Relaxed surfaces of BiNiO4 (I41md)

Miller indices refer to the conventional cell with roughly a = 6.9 Å, c = 6.3 Å. A slab's termination, or an adsorbate's site, needn't be the most stable one. Unless it was free, the lattice is the bulk crystal's, which may come from another functional.

A (100) slab with CO added as an adsorbate (Bi6CNi6O25, net moment 6 μB), relaxed in r2SCAN+U with the first 12 atoms held:
38
Lattice="6.1684 0 0 0 6.7582 0 0 0 23.7892" pbc="T T F"
O 4.419 0 6.025
O 1.725 6.754 5.996
O 6.055 2.15 7.015
O 6.052 4.612 7.024
Bi 6.146 0.003 7.125
O 3.178 2.088 7.226
O 3.177 4.679 7.236
Ni 3.042 0 7.293
Bi 1.538 3.383 7.328
Ni 4.588 3.381 7.354
O 1.569 0.004 8.525
O 4.521 0.005 8.545
O 1.406 3.4 9.381
O 4.742 3.393 9.36
Ni 1.477 0.023 10.642
Bi 4.627 0.021 10.641
O 0.092 1.323 10.626
O 2.949 1.299 10.618
Bi 3.093 3.397 10.65
Ni 6.13 3.389 10.644
O 0.085 5.479 10.67
O 2.942 5.493 10.665
O 1.406 3.369 11.91
O 4.748 3.363 11.928
O 4.517 0.083 12.742
O 1.576 0.076 12.765
Ni 4.595 3.424 13.916
Ni 3.046 0.009 13.997
Bi 1.546 3.425 13.984
O 3.184 4.731 13.979
Bi 6.146 0.052 14.147
O 3.177 2.143 14.121
O 6.059 4.655 14.197
O 6.064 2.189 14.336
O 1.72 6.704 15.298
O 4.426 6.755 15.266
C 1.74 4.009 16.704
O 1.829 4.361 17.766

A (100) slab with CO added as an adsorbate (Bi6CNi6O25, net moment 6 μB), relaxed in r2SCAN+U with the first 12 atoms held:
38
Lattice="6.1684 0 0 0 6.7582 0 0 0 23.7892" pbc="T T F"
O 4.419 0 6.025
O 1.725 6.754 5.996
O 6.055 2.15 7.015
O 6.052 4.612 7.024
Bi 6.146 0.003 7.125
O 3.178 2.088 7.226
O 3.177 4.679 7.236
Ni 3.042 0 7.293
Bi 1.538 3.383 7.328
Ni 4.588 3.381 7.354
O 1.569 0.004 8.525
O 4.521 0.005 8.545
O 1.405 3.353 9.381
O 4.741 3.356 9.358
Bi 3.093 3.372 10.647
Ni 6.13 3.373 10.643
O 0.088 5.452 10.627
O 2.94 5.467 10.625
Bi 4.627 6.749 10.642
Ni 1.476 6.753 10.643
O 0.089 1.297 10.666
O 2.951 1.273 10.663
O 1.406 3.376 11.909
O 4.747 3.383 11.927
O 4.519 6.703 12.743
O 1.574 6.716 12.766
Ni 4.595 3.381 13.918
O 3.192 2.075 14.024
Bi 1.546 3.35 13.978
Ni 3.046 6.727 13.997
O 3.171 4.668 14.076
O 6.048 2.124 14.232
Bi 6.147 6.741 14.152
O 6.074 4.588 14.305
O 1.724 0.034 15.298
O 4.426 6.746 15.268
C 1.795 2.876 16.729
O 1.969 2.556 17.79

A (100) slab with CO added as an adsorbate (Bi6CNi6O25, net moment 6 μB), relaxed in r2SCAN+U with the first 12 atoms held:
38
Lattice="6.1684 0 0 0 6.7582 0 0 0 23.7892" pbc="T T F"
O 4.419 0 6.025
O 1.725 6.754 5.996
O 6.055 2.15 7.015
O 6.052 4.612 7.024
Bi 6.146 0.003 7.125
O 3.178 2.088 7.226
O 3.177 4.679 7.236
Ni 3.042 0 7.293
Bi 1.538 3.383 7.328
Ni 4.588 3.381 7.354
O 1.569 0.004 8.525
O 4.521 0.005 8.545
O 1.404 3.411 9.381
O 4.741 3.402 9.359
Ni 1.477 0.021 10.641
Bi 4.628 0.024 10.64
O 0.093 1.32 10.622
O 2.943 1.302 10.615
Bi 3.092 3.399 10.648
Ni 6.13 3.394 10.644
O 0.086 5.478 10.671
O 2.945 5.498 10.667
O 1.405 3.38 11.909
O 4.746 3.371 11.926
O 4.518 0.093 12.74
O 1.576 0.075 12.765
Ni 4.594 3.409 13.917
Ni 3.047 0.032 13.996
Bi 1.546 3.434 13.981
O 3.197 4.714 13.986
Bi 6.146 0.048 14.148
O 3.176 2.136 14.105
O 6.045 4.654 14.188
O 6.067 2.195 14.323
O 4.428 0.014 15.266
O 1.719 6.711 15.294
C 1.795 4.05 16.694
O 1.97 4.408 17.742

A (100) slab with CO added as an adsorbate (Bi6CNi6O25, net moment 6 μB), relaxed in r2SCAN+U with the first 12 atoms held:
38
Lattice="6.1684 0 0 0 6.7582 0 0 0 23.7892" pbc="T T F"
O 4.419 0 6.025
O 1.725 6.754 5.996
O 6.055 2.15 7.015
O 6.052 4.612 7.024
Bi 6.146 0.003 7.125
O 3.178 2.088 7.226
O 3.177 4.679 7.236
Ni 3.042 0 7.293
Bi 1.538 3.383 7.328
Ni 4.588 3.381 7.354
O 1.569 0.004 8.525
O 4.521 0.005 8.545
O 1.411 3.39 9.38
O 4.74 3.387 9.354
Ni 1.472 0.008 10.634
Bi 4.621 0.008 10.643
O 0.084 1.308 10.637
O 2.941 1.29 10.632
Bi 3.105 3.387 10.648
Ni 6.12 3.385 10.639
O 0.081 5.465 10.655
O 2.94 5.484 10.652
O 1.393 3.378 11.88
O 4.743 3.378 11.952
O 4.511 0.033 12.746
O 1.566 0.037 12.76
Bi 1.527 3.394 13.914
Ni 3.028 0.015 13.998
O 3.135 2.081 14.043
O 3.132 4.72 13.996
Ni 4.572 3.399 14.065
Bi 6.141 0.022 14.151
O 6.076 4.64 14.243
O 6.077 2.159 14.305
O 1.717 6.753 15.297
O 4.42 6.755 15.27
C 4.443 3.508 16.246
O 4.403 3.616 17.363
